Relaxed structures from a DFT study of these cases:
- 1-hexene adsorbed on bare TiN(100)
- the reaction BuCHCH2 → C6H11* + H* (by C-H scission, with the H going to the surface's N; BuCHCH2 = 1-hexene) on bare TiN(100)
- the reaction BuCHCH2 → C6H11* + H* (by C-H scission, on the surface's metal atoms; BuCHCH2 = 1-hexene) on bare TiN(100)

They can include metastable forms and reference structures, such as a clean host or a free molecule. Learned potentials proposed many of the starting structures, and made any amorphous part.

A slab (C6H12N52Ti52), relaxed in r2SCAN+rVV10 with the first 52 atoms held:
122
Lattice="10.77 0 0 0 10.77 0 0 0 27.5" pbc="T T F"
N 0 0 6
Ti 2.071 0.414 6
N 4.142 0.828 6
Ti 6.214 1.243 6
N 8.285 1.657 6
Ti 10.356 2.071 6
N 1.657 2.485 6
Ti 3.728 2.9 6
N 5.799 3.314 6
Ti 7.87 3.728 6
N 9.942 4.142 6
Ti 1.243 4.557 6
N 3.314 4.971 6
Ti 5.385 5.385 6
N 7.456 5.799 6
Ti 9.527 6.214 6
N 0.828 6.628 6
Ti 2.9 7.042 6
N 4.971 7.456 6
Ti 7.042 7.87 6
N 9.113 8.285 6
Ti 0.414 8.699 6
N 2.485 9.113 6
Ti 4.557 9.527 6
N 6.628 9.942 6
Ti 8.699 10.356 6
Ti 0 0 8.112
N 2.071 0.414 8.112
Ti 4.142 0.828 8.112
N 6.214 1.243 8.112
Ti 8.285 1.657 8.112
N 10.356 2.071 8.112
Ti 1.657 2.485 8.112
N 3.728 2.9 8.112
Ti 5.799 3.314 8.112
N 7.87 3.728 8.112
Ti 9.942 4.142 8.112
N 1.243 4.557 8.112
Ti 3.314 4.971 8.112
N 5.385 5.385 8.112
Ti 7.456 5.799 8.112
N 9.527 6.214 8.112
Ti 0.828 6.628 8.112
N 2.9 7.042 8.112
Ti 4.971 7.456 8.112
N 7.042 7.87 8.112
Ti 9.113 8.285 8.112
N 0.414 8.699 8.112
Ti 2.485 9.113 8.112
N 4.557 9.527 8.112
Ti 6.628 9.942 8.112
N 8.699 10.356 8.112
Ti 2.057 0.411 10.238
N 4.14 0.828 10.242
Ti 6.217 1.243 10.224
N 8.285 1.657 10.243
Ti 10.358 2.052 10.239
N 1.656 2.483 10.24
Ti 3.728 2.898 10.227
N 5.8 3.314 10.24
Ti 7.871 3.733 10.226
N 9.942 4.14 10.241
Ti 1.242 4.553 10.222
N 3.314 4.97 10.24
Ti 5.388 5.385 10.228
N 7.457 5.8 10.236
Ti 9.525 6.221 10.227
N 0.828 6.63 10.241
Ti 2.898 7.041 10.224
N 4.971 7.457 10.24
Ti 7.046 7.87 10.23
N 9.114 8.287 10.236
Ti 0.409 8.715 10.245
N 2.484 9.113 10.243
Ti 4.555 9.529 10.223
N 6.63 9.942 10.241
Ti 8.713 10.355 10.24
N 0 0 10.252
Ti 4.146 0.828 12.236
Ti 8.279 1.663 12.236
Ti 1.66 2.49 12.232
Ti 5.797 3.313 12.236
Ti 9.942 4.144 12.231
Ti 3.315 4.971 12.235
Ti 7.452 5.797 12.239
Ti 0.833 6.626 12.232
Ti 4.971 7.456 12.234
Ti 9.112 8.279 12.239
Ti 2.49 9.11 12.237
Ti 6.626 9.944 12.233
Ti 10.763 10.764 12.321
N 2.083 0.414 12.387
N 6.212 1.244 12.394
N 10.351 2.09 12.373
N 3.729 2.9 12.393
N 7.869 3.728 12.392
N 1.244 4.556 12.391
N 5.383 5.385 12.393
N 9.53 6.209 12.382
N 2.902 7.04 12.392
N 7.04 7.87 12.384
N 0.423 8.684 12.387
N 4.559 9.526 12.393
N 8.69 10.357 12.387
H 9.354 7.798 14.53
H 7.92 5.818 14.719
H 1.161 0.945 14.835
C 0.131 0.658 15.013
H 6.938 8.171 15.036
H 8.447 10.182 14.989
H 10.173 1.457 15.1
H 0.571 9.385 15.15
C 10.566 10.147 15.211
C 9.022 8.167 15.516
C 9.197 9.676 15.609
H 6.425 5.853 15.672
C 7.466 6.18 15.652
C 7.599 7.692 15.765
H 9.71 7.675 16.216
H 7.999 5.669 16.457
H 9.002 9.99 16.642
H 7.27 8.023 16.756

A slab (C6H12N52Ti52), relaxed in r2SCAN+rVV10 with the first 52 atoms held:
122
Lattice="10.77 0 0 0 10.77 0 0 0 27.5" pbc="T T F"
N 0 0 6
Ti 2.071 0.414 6
N 4.142 0.828 6
Ti 6.214 1.243 6
N 8.285 1.657 6
Ti 10.356 2.071 6
N 1.657 2.485 6
Ti 3.728 2.9 6
N 5.799 3.314 6
Ti 7.87 3.728 6
N 9.942 4.142 6
Ti 1.243 4.557 6
N 3.314 4.971 6
Ti 5.385 5.385 6
N 7.456 5.799 6
Ti 9.527 6.214 6
N 0.828 6.628 6
Ti 2.9 7.042 6
N 4.971 7.456 6
Ti 7.042 7.87 6
N 9.113 8.285 6
Ti 0.414 8.699 6
N 2.485 9.113 6
Ti 4.557 9.527 6
N 6.628 9.942 6
Ti 8.699 10.356 6
Ti 0 0 8.112
N 2.071 0.414 8.112
Ti 4.142 0.828 8.112
N 6.214 1.243 8.112
Ti 8.285 1.657 8.112
N 10.356 2.071 8.112
Ti 1.657 2.485 8.112
N 3.728 2.9 8.112
Ti 5.799 3.314 8.112
N 7.87 3.728 8.112
Ti 9.942 4.142 8.112
N 1.243 4.557 8.112
Ti 3.314 4.971 8.112
N 5.385 5.385 8.112
Ti 7.456 5.799 8.112
N 9.527 6.214 8.112
Ti 0.828 6.628 8.112
N 2.9 7.042 8.112
Ti 4.971 7.456 8.112
N 7.042 7.87 8.112
Ti 9.113 8.285 8.112
N 0.414 8.699 8.112
Ti 2.485 9.113 8.112
N 4.557 9.527 8.112
Ti 6.628 9.942 8.112
N 8.699 10.356 8.112
N -0.001 0.002 10.243
Ti 2.07 0.415 10.229
N 4.142 0.83 10.24
Ti 6.213 1.245 10.227
N 8.285 1.657 10.234
Ti 10.352 2.084 10.235
N 1.655 2.486 10.243
Ti 3.725 2.899 10.225
N 5.801 3.315 10.236
Ti 7.887 3.729 10.24
N 9.943 4.142 10.248
Ti 1.227 4.555 10.241
N 3.312 4.97 10.242
Ti 5.389 5.384 10.224
N 7.458 5.799 10.241
Ti 9.53 6.202 10.237
N 0.829 6.627 10.241
Ti 2.901 7.042 10.225
N 4.972 7.456 10.241
Ti 7.043 7.871 10.225
N 9.114 8.283 10.243
Ti 0.413 8.696 10.225
N 2.485 9.113 10.241
Ti 4.555 9.529 10.228
N 6.628 9.942 10.24
Ti 8.698 10.359 10.227
Ti 4.142 0.829 12.238
Ti 8.285 1.649 12.23
Ti 1.658 2.484 12.236
Ti 5.801 3.314 12.23
Ti 3.316 4.972 12.235
Ti 7.451 5.807 12.233
Ti 0.832 6.632 12.234
Ti 4.97 7.457 12.236
Ti 9.113 8.287 12.238
Ti 2.486 9.115 12.237
Ti 6.627 9.938 12.234
Ti 0 10.767 12.236
Ti 9.932 4.142 12.312
N 2.071 0.414 12.395
N 6.212 1.242 12.38
N 10.355 2.063 12.388
N 3.727 2.9 12.39
N 7.856 3.723 12.369
N 1.259 4.561 12.379
N 5.385 5.387 12.394
N 9.525 6.221 12.397
N 2.901 7.043 12.392
N 7.041 7.872 12.393
N 0.415 8.7 12.393
N 4.557 9.528 12.395
N 8.698 10.354 12.396
H 8.718 1.924 14.655
H 6.514 3.207 14.72
H 4.41 1.867 14.9
H 0.078 5.159 14.898
H 6.638 0.698 15.014
C 10.432 4.168 15.025
H 0.365 3.349 15.139
C 9.111 3.975 15.136
H 8.45 4.836 15.064
C 8.459 2.656 15.439
C 6.948 2.728 15.611
C 4.785 1.42 15.828
C 6.306 1.364 15.819
H 4.345 0.426 15.929
H 8.909 2.233 16.346
H 6.704 3.393 16.448
H 4.412 2.037 16.65
H 6.673 0.927 16.755

A slab (C6H12N52Ti52), relaxed in r2SCAN+rVV10 with the first 52 atoms held:
122
Lattice="10.77 0 0 0 10.77 0 0 0 27.5" pbc="T T F"
N 0 0 6
Ti 2.071 0.414 6
N 4.142 0.828 6
Ti 6.214 1.243 6
N 8.285 1.657 6
Ti 10.356 2.071 6
N 1.657 2.485 6
Ti 3.728 2.9 6
N 5.799 3.314 6
Ti 7.87 3.728 6
N 9.942 4.142 6
Ti 1.243 4.557 6
N 3.314 4.971 6
Ti 5.385 5.385 6
N 7.456 5.799 6
Ti 9.527 6.214 6
N 0.828 6.628 6
Ti 2.9 7.042 6
N 4.971 7.456 6
Ti 7.042 7.87 6
N 9.113 8.285 6
Ti 0.414 8.699 6
N 2.485 9.113 6
Ti 4.557 9.527 6
N 6.628 9.942 6
Ti 8.699 10.356 6
Ti 0 0 8.112
N 2.071 0.414 8.112
Ti 4.142 0.828 8.112
N 6.214 1.243 8.112
Ti 8.285 1.657 8.112
N 10.356 2.071 8.112
Ti 1.657 2.485 8.112
N 3.728 2.9 8.112
Ti 5.799 3.314 8.112
N 7.87 3.728 8.112
Ti 9.942 4.142 8.112
N 1.243 4.557 8.112
Ti 3.314 4.971 8.112
N 5.385 5.385 8.112
Ti 7.456 5.799 8.112
N 9.527 6.214 8.112
Ti 0.828 6.628 8.112
N 2.9 7.042 8.112
Ti 4.971 7.456 8.112
N 7.042 7.87 8.112
Ti 9.113 8.285 8.112
N 0.414 8.699 8.112
Ti 2.485 9.113 8.112
N 4.557 9.527 8.112
Ti 6.628 9.942 8.112
N 8.699 10.356 8.112
N 0 0.001 10.242
Ti 2.07 0.415 10.226
N 4.142 0.829 10.241
Ti 6.217 1.243 10.232
N 8.285 1.659 10.235
Ti 10.349 2.083 10.237
N 1.654 2.486 10.242
Ti 3.725 2.9 10.219
N 5.802 3.315 10.24
Ti 7.889 3.728 10.242
N 9.942 4.142 10.247
Ti 1.225 4.554 10.243
N 3.311 4.97 10.241
Ti 5.389 5.385 10.223
N 7.458 5.799 10.243
Ti 9.529 6.199 10.235
N 0.827 6.625 10.242
Ti 2.9 7.041 10.226
N 4.971 7.456 10.24
Ti 7.043 7.873 10.226
N 9.114 8.284 10.244
Ti 0.414 8.693 10.224
N 2.485 9.113 10.24
Ti 4.557 9.528 10.226
N 6.629 9.942 10.242
Ti 8.699 10.364 10.23
Ti 4.143 0.828 12.236
Ti 8.285 1.652 12.244
Ti 1.661 2.483 12.234
Ti 5.794 3.316 12.23
Ti 3.315 4.971 12.234
Ti 7.451 5.806 12.234
Ti 0.831 6.631 12.236
Ti 4.969 7.457 12.235
Ti 9.113 8.286 12.238
Ti 2.486 9.114 12.236
Ti 6.627 9.94 12.238
Ti 0.002 10.764 12.233
Ti 9.935 4.139 12.318
N 2.072 0.413 12.393
N 6.208 1.241 12.394
N 10.361 2.062 12.375
N 3.728 2.9 12.391
N 7.851 3.729 12.363
N 1.261 4.56 12.379
N 5.383 5.387 12.393
N 9.524 6.219 12.399
N 2.901 7.043 12.392
N 7.04 7.872 12.393
N 0.416 8.699 12.393
N 4.556 9.527 12.393
N 8.7 10.353 12.396
H 7.833 2.188 14.467
H 9.468 1.655 14.955
H 0.456 3.394 15.04
C 10.429 4.129 15.005
H 10.72 5.172 15.015
C 9.14 3.759 15.053
H 8.373 4.531 15.078
C 8.658 2.354 15.184
H 6.74 0.518 15.809
H 8.289 10.674 16.349
C 7.495 0.617 16.599
C 8.066 2.03 16.559
H 7.277 2.753 16.797
H 8.839 2.147 17.325
C 6.885 0.263 17.947
H 6.49 10.016 17.952
H 6.065 0.941 18.195
H 7.627 0.338 18.745

A slab (C6H12N52Ti52), relaxed in r2SCAN+rVV10 with the first 52 atoms held:
122
Lattice="10.77 0 0 0 10.77 0 0 0 27.5" pbc="T T F"
N 0 0 6
Ti 2.071 0.414 6
N 4.142 0.828 6
Ti 6.214 1.243 6
N 8.285 1.657 6
Ti 10.356 2.071 6
N 1.657 2.485 6
Ti 3.728 2.9 6
N 5.799 3.314 6
Ti 7.87 3.728 6
N 9.942 4.142 6
Ti 1.243 4.557 6
N 3.314 4.971 6
Ti 5.385 5.385 6
N 7.456 5.799 6
Ti 9.527 6.214 6
N 0.828 6.628 6
Ti 2.9 7.042 6
N 4.971 7.456 6
Ti 7.042 7.87 6
N 9.113 8.285 6
Ti 0.414 8.699 6
N 2.485 9.113 6
Ti 4.557 9.527 6
N 6.628 9.942 6
Ti 8.699 10.356 6
Ti 0 0 8.112
N 2.071 0.414 8.112
Ti 4.142 0.828 8.112
N 6.214 1.243 8.112
Ti 8.285 1.657 8.112
N 10.356 2.071 8.112
Ti 1.657 2.485 8.112
N 3.728 2.9 8.112
Ti 5.799 3.314 8.112
N 7.87 3.728 8.112
Ti 9.942 4.142 8.112
N 1.243 4.557 8.112
Ti 3.314 4.971 8.112
N 5.385 5.385 8.112
Ti 7.456 5.799 8.112
N 9.527 6.214 8.112
Ti 0.828 6.628 8.112
N 2.9 7.042 8.112
Ti 4.971 7.456 8.112
N 7.042 7.87 8.112
Ti 9.113 8.285 8.112
N 0.414 8.699 8.112
Ti 2.485 9.113 8.112
N 4.557 9.527 8.112
Ti 6.628 9.942 8.112
N 8.699 10.356 8.112
Ti 2.071 0.412 10.223
N 4.142 0.828 10.24
Ti 6.214 1.242 10.224
N 8.285 1.657 10.24
Ti 10.355 2.075 10.223
N 1.656 2.488 10.242
Ti 3.726 2.9 10.226
N 5.798 3.315 10.239
Ti 7.868 3.731 10.227
N 9.941 4.143 10.242
Ti 1.239 4.571 10.24
N 3.311 4.971 10.24
Ti 5.38 5.388 10.225
N 7.459 5.8 10.24
Ti 9.543 6.215 10.24
Ti 2.885 7.04 10.242
N 4.968 7.456 10.235
Ti 7.045 7.869 10.226
N 9.116 8.284 10.242
Ti 0.419 8.683 10.239
N 2.485 9.113 10.241
Ti 4.558 9.524 10.228
N 6.629 9.941 10.24
Ti 8.701 10.355 10.227
N 0.001 10.767 10.242
N 0.828 6.628 10.252
Ti 0 0.002 12.235
Ti 4.143 0.83 12.236
Ti 8.284 1.655 12.236
Ti 1.657 2.484 12.235
Ti 5.799 3.311 12.233
Ti 9.938 4.138 12.236
Ti 3.317 4.967 12.235
Ti 7.453 5.8 12.236
Ti 4.974 7.46 12.233
Ti 9.112 8.288 12.235
Ti 2.486 9.12 12.235
Ti 6.628 9.943 12.235
Ti 0.839 6.624 12.323
N 2.072 0.417 12.392
N 6.214 1.243 12.392
N 10.354 2.07 12.392
N 3.729 2.898 12.395
N 7.867 3.726 12.394
N 1.24 4.543 12.39
N 5.385 5.385 12.377
N 9.511 6.207 12.376
N 2.911 7.046 12.373
N 7.044 7.872 12.389
N 0.417 8.714 12.386
N 4.559 9.531 12.393
N 8.699 10.357 12.394
H 4.047 5.557 14.737
H 5.334 7.687 14.712
H 2.918 7.899 14.83
H 6.56 5.451 14.859
H 10.207 6.254 14.859
C 0.311 6.868 15.033
H 1.631 5.246 15.099
C 1.528 6.326 15.192
H 0.151 7.935 15.153
C 4.023 6.229 15.607
H 7.466 6.807 15.56
C 5.306 7.046 15.609
C 2.766 7.09 15.558
C 6.567 6.196 15.663
H 5.292 7.753 16.448
H 3.993 5.575 16.487
H 2.618 7.582 16.526
H 6.636 5.65 16.607

A slab (C6H12N52Ti52), relaxed in r2SCAN+rVV10 with the first 52 atoms held:
122
Lattice="10.77 0 0 0 10.77 0 0 0 27.5" pbc="T T F"
N 0 0 6
Ti 2.071 0.414 6
N 4.142 0.828 6
Ti 6.214 1.243 6
N 8.285 1.657 6
Ti 10.356 2.071 6
N 1.657 2.485 6
Ti 3.728 2.9 6
N 5.799 3.314 6
Ti 7.87 3.728 6
N 9.942 4.142 6
Ti 1.243 4.557 6
N 3.314 4.971 6
Ti 5.385 5.385 6
N 7.456 5.799 6
Ti 9.527 6.214 6
N 0.828 6.628 6
Ti 2.9 7.042 6
N 4.971 7.456 6
Ti 7.042 7.87 6
N 9.113 8.285 6
Ti 0.414 8.699 6
N 2.485 9.113 6
Ti 4.557 9.527 6
N 6.628 9.942 6
Ti 8.699 10.356 6
Ti 0 0 8.112
N 2.071 0.414 8.112
Ti 4.142 0.828 8.112
N 6.214 1.243 8.112
Ti 8.285 1.657 8.112
N 10.356 2.071 8.112
Ti 1.657 2.485 8.112
N 3.728 2.9 8.112
Ti 5.799 3.314 8.112
N 7.87 3.728 8.112
Ti 9.942 4.142 8.112
N 1.243 4.557 8.112
Ti 3.314 4.971 8.112
N 5.385 5.385 8.112
Ti 7.456 5.799 8.112
N 9.527 6.214 8.112
Ti 0.828 6.628 8.112
N 2.9 7.042 8.112
Ti 4.971 7.456 8.112
N 7.042 7.87 8.112
Ti 9.113 8.285 8.112
N 0.414 8.699 8.112
Ti 2.485 9.113 8.112
N 4.557 9.527 8.112
Ti 6.628 9.942 8.112
N 8.699 10.356 8.112
N 0 0 10.239
Ti 2.071 0.423 10.228
N 4.141 0.83 10.24
Ti 6.21 1.243 10.224
N 8.285 1.657 10.241
Ti 10.361 2.073 10.23
N 1.657 2.486 10.238
Ti 3.718 2.912 10.247
N 5.797 3.314 10.24
Ti 7.869 3.728 10.223
N 9.944 4.143 10.242
Ti 1.257 4.551 10.244
Ti 5.371 5.381 10.236
N 7.455 5.799 10.241
Ti 9.533 6.213 10.224
N 0.832 6.626 10.243
Ti 2.903 7.024 10.237
N 4.971 7.454 10.241
Ti 7.044 7.87 10.225
N 9.114 8.283 10.24
Ti 0.415 8.699 10.225
N 2.486 9.111 10.243
Ti 4.556 9.525 10.222
N 6.626 9.942 10.239
Ti 8.697 10.355 10.225
N 3.312 4.969 10.251
Ti 4.144 0.827 12.233
Ti 8.283 1.655 12.234
Ti 5.807 3.31 12.232
Ti 9.935 4.143 12.233
Ti 7.458 5.801 12.234
Ti 0.826 6.63 12.236
Ti 4.974 7.461 12.231
Ti 9.112 8.285 12.235
Ti 2.486 9.114 12.233
Ti 6.628 9.943 12.235
Ti 10.767 10.765 12.232
Ti 1.651 2.48 12.257
Ti 3.322 4.957 12.31
N 2.071 0.405 12.386
N 6.214 1.241 12.395
N 10.35 2.068 12.381
N 3.732 2.887 12.384
N 7.871 3.727 12.395
N 1.231 4.557 12.388
N 5.396 5.391 12.385
N 9.527 6.214 12.391
N 2.899 7.057 12.377
N 7.044 7.872 12.391
N 0.414 8.697 12.392
N 4.558 9.528 12.391
N 8.698 10.355 12.393
H 1.344 3.256 14.58
H 1.706 1.521 14.692
H 3.355 6.347 14.771
H 5.034 4.626 14.893
H 4.111 2.276 14.992
H 10.06 1.931 15.086
C 3.093 5.349 15.101
C 4.017 4.383 15.196
C 1.397 2.402 15.271
H 2.065 5.196 15.407
C 3.836 3.012 15.764
C 0.018 2.161 15.866
C 2.461 2.679 16.329
H 10.437 3.043 16.407
H 4.595 2.894 16.547
H 0.037 1.327 16.571
H 2.547 1.795 16.969
H 2.127 3.493 16.982

A slab (C6H12N52Ti52), relaxed in r2SCAN+rVV10 with the first 52 atoms held:
122
Lattice="10.77 0 0 0 10.77 0 0 0 27.5" pbc="T T F"
N 0 0 6
Ti 2.071 0.414 6
N 4.142 0.828 6
Ti 6.214 1.243 6
N 8.285 1.657 6
Ti 10.356 2.071 6
N 1.657 2.485 6
Ti 3.728 2.9 6
N 5.799 3.314 6
Ti 7.87 3.728 6
N 9.942 4.142 6
Ti 1.243 4.557 6
N 3.314 4.971 6
Ti 5.385 5.385 6
N 7.456 5.799 6
Ti 9.527 6.214 6
N 0.828 6.628 6
Ti 2.9 7.042 6
N 4.971 7.456 6
Ti 7.042 7.87 6
N 9.113 8.285 6
Ti 0.414 8.699 6
N 2.485 9.113 6
Ti 4.557 9.527 6
N 6.628 9.942 6
Ti 8.699 10.356 6
Ti 0 0 8.112
N 2.071 0.414 8.112
Ti 4.142 0.828 8.112
N 6.214 1.243 8.112
Ti 8.285 1.657 8.112
N 10.356 2.071 8.112
Ti 1.657 2.485 8.112
N 3.728 2.9 8.112
Ti 5.799 3.314 8.112
N 7.87 3.728 8.112
Ti 9.942 4.142 8.112
N 1.243 4.557 8.112
Ti 3.314 4.971 8.112
N 5.385 5.385 8.112
Ti 7.456 5.799 8.112
N 9.527 6.214 8.112
Ti 0.828 6.628 8.112
N 2.9 7.042 8.112
Ti 4.971 7.456 8.112
N 7.042 7.87 8.112
Ti 9.113 8.285 8.112
N 0.414 8.699 8.112
Ti 2.485 9.113 8.112
N 4.557 9.527 8.112
Ti 6.628 9.942 8.112
N 8.699 10.356 8.112
Ti 2.071 0.41 10.226
N 4.141 0.828 10.241
Ti 6.213 1.245 10.226
N 8.285 1.658 10.241
Ti 10.357 2.072 10.222
N 1.657 2.487 10.242
Ti 3.727 2.9 10.227
N 5.799 3.315 10.241
Ti 7.869 3.734 10.23
N 9.942 4.143 10.238
Ti 1.242 4.57 10.236
N 3.314 4.971 10.242
Ti 5.386 5.386 10.229
N 7.457 5.801 10.233
Ti 9.538 6.218 10.235
N 0.829 6.629 10.249
Ti 2.885 7.039 10.238
N 4.968 7.456 10.243
Ti 7.046 7.866 10.228
N 9.114 8.286 10.236
Ti 0.417 8.685 10.237
N 2.485 9.111 10.243
Ti 4.555 9.527 10.227
N 6.628 9.941 10.242
Ti 8.7 10.355 10.225
N 0.001 10.768 10.242
Ti 0 0.005 12.236
Ti 4.141 0.829 12.237
Ti 8.284 1.655 12.236
Ti 1.658 2.484 12.236
Ti 5.8 3.316 12.237
Ti 9.945 4.131 12.227
Ti 3.315 4.969 12.236
Ti 7.457 5.805 12.239
Ti 4.973 7.455 12.236
Ti 9.109 8.293 12.23
Ti 2.486 9.112 12.237
Ti 6.626 9.943 12.237
N 9.518 6.215 12.348
Ti 0.813 6.62 12.311
N 2.071 0.413 12.394
N 6.214 1.243 12.394
N 10.356 2.07 12.395
N 3.73 2.898 12.392
N 7.872 3.725 12.388
N 1.246 4.547 12.394
N 5.384 5.384 12.394
N 2.912 7.044 12.383
N 7.041 7.874 12.393
N 0.407 8.706 12.391
N 4.556 9.528 12.393
N 8.697 10.36 12.392
H 8.287 5.419 14.413
H 9.314 7.817 14.797
H 2.037 6.293 14.917
C 1.118 6.853 15.032
H 10.676 5.15 15.108
H 1.204 7.932 15.117
C 10.703 6.239 15.159
H 7.276 6.658 15.175
H 7.046 3.49 15.332
C 8.17 6.04 15.314
C 9.402 6.932 15.446
H 5.886 4.652 15.975
C 6.81 4.113 16.2
C 7.949 5.086 16.482
H 9.437 7.341 16.464
H 8.87 4.527 16.682
H 6.619 3.453 17.047
H 7.74 5.665 17.387

A slab (C6H12N52Ti52), relaxed in r2SCAN+rVV10 with the first 52 atoms held:
122
Lattice="10.77 0 0 0 10.77 0 0 0 27.5" pbc="T T F"
N 0 0 6
Ti 2.071 0.414 6
N 4.142 0.828 6
Ti 6.214 1.243 6
N 8.285 1.657 6
Ti 10.356 2.071 6
N 1.657 2.485 6
Ti 3.728 2.9 6
N 5.799 3.314 6
Ti 7.87 3.728 6
N 9.942 4.142 6
Ti 1.243 4.557 6
N 3.314 4.971 6
Ti 5.385 5.385 6
N 7.456 5.799 6
Ti 9.527 6.214 6
N 0.828 6.628 6
Ti 2.9 7.042 6
N 4.971 7.456 6
Ti 7.042 7.87 6
N 9.113 8.285 6
Ti 0.414 8.699 6
N 2.485 9.113 6
Ti 4.557 9.527 6
N 6.628 9.942 6
Ti 8.699 10.356 6
Ti 0 0 8.112
N 2.071 0.414 8.112
Ti 4.142 0.828 8.112
N 6.214 1.243 8.112
Ti 8.285 1.657 8.112
N 10.356 2.071 8.112
Ti 1.657 2.485 8.112
N 3.728 2.9 8.112
Ti 5.799 3.314 8.112
N 7.87 3.728 8.112
Ti 9.942 4.142 8.112
N 1.243 4.557 8.112
Ti 3.314 4.971 8.112
N 5.385 5.385 8.112
Ti 7.456 5.799 8.112
N 9.527 6.214 8.112
Ti 0.828 6.628 8.112
N 2.9 7.042 8.112
Ti 4.971 7.456 8.112
N 7.042 7.87 8.112
Ti 9.113 8.285 8.112
N 0.414 8.699 8.112
Ti 2.485 9.113 8.112
N 4.557 9.527 8.112
Ti 6.628 9.942 8.112
N 8.699 10.356 8.112
N 10.769 0.002 10.236
Ti 2.069 0.411 10.216
N 4.144 0.829 10.237
Ti 6.229 1.251 10.236
Ti 10.335 2.092 10.23
N 1.656 2.484 10.236
Ti 3.732 2.899 10.226
N 5.804 3.317 10.239
Ti 7.892 3.723 10.235
Ti 1.224 4.553 10.23
N 3.31 4.97 10.235
Ti 5.392 5.384 10.227
N 7.459 5.8 10.238
Ti 9.53 6.184 10.234
N 0.826 6.625 10.24
Ti 2.896 7.044 10.219
N 4.968 7.457 10.235
Ti 7.041 7.873 10.226
N 9.113 8.285 10.238
Ti 0.415 8.692 10.214
N 2.484 9.113 10.234
Ti 4.555 9.53 10.219
N 6.627 9.944 10.238
Ti 8.694 10.377 10.233
N 8.284 1.66 10.254
N 9.942 4.139 10.266
Ti 4.138 0.81 12.232
Ti 1.686 2.465 12.228
Ti 5.693 3.301 12.224
Ti 3.293 4.981 12.23
Ti 7.434 5.91 12.22
Ti 0.828 6.65 12.237
Ti 4.948 7.461 12.231
Ti 9.123 8.309 12.229
Ti 2.483 9.114 12.231
Ti 6.616 9.924 12.24
Ti 0.021 10.76 12.224
Ti 8.305 1.553 12.317
N 10.373 2.057 12.324
N 2.073 0.408 12.388
N 6.206 1.243 12.386
N 3.719 2.894 12.404
N 7.818 3.742 12.414
Ti 10.063 4.149 12.391
N 1.255 4.56 12.404
N 5.38 5.39 12.391
N 9.521 6.218 12.386
N 2.898 7.047 12.387
N 7.034 7.882 12.403
N 0.419 8.697 12.388
N 4.549 9.527 12.388
N 8.708 10.339 12.382
H 8.01 3.791 13.419
C 9.861 3.732 14.734
H 9.72 0.916 14.811
H 7.455 10.515 14.787
C 8.771 1.44 14.926
H 0.101 3.341 14.853
C 8.809 2.808 15.029
H 9.741 4.711 15.196
H 7.849 3.26 15.313
C 7.63 0.613 15.445
H 6.704 1.2 15.427
H 6.619 9.079 16.653
C 7.867 0.069 16.857
H 8.814 10.289 16.872
C 6.734 9.935 17.323
H 5.782 10.473 17.334
H 7.992 0.912 17.544
H 6.91 9.55 18.328
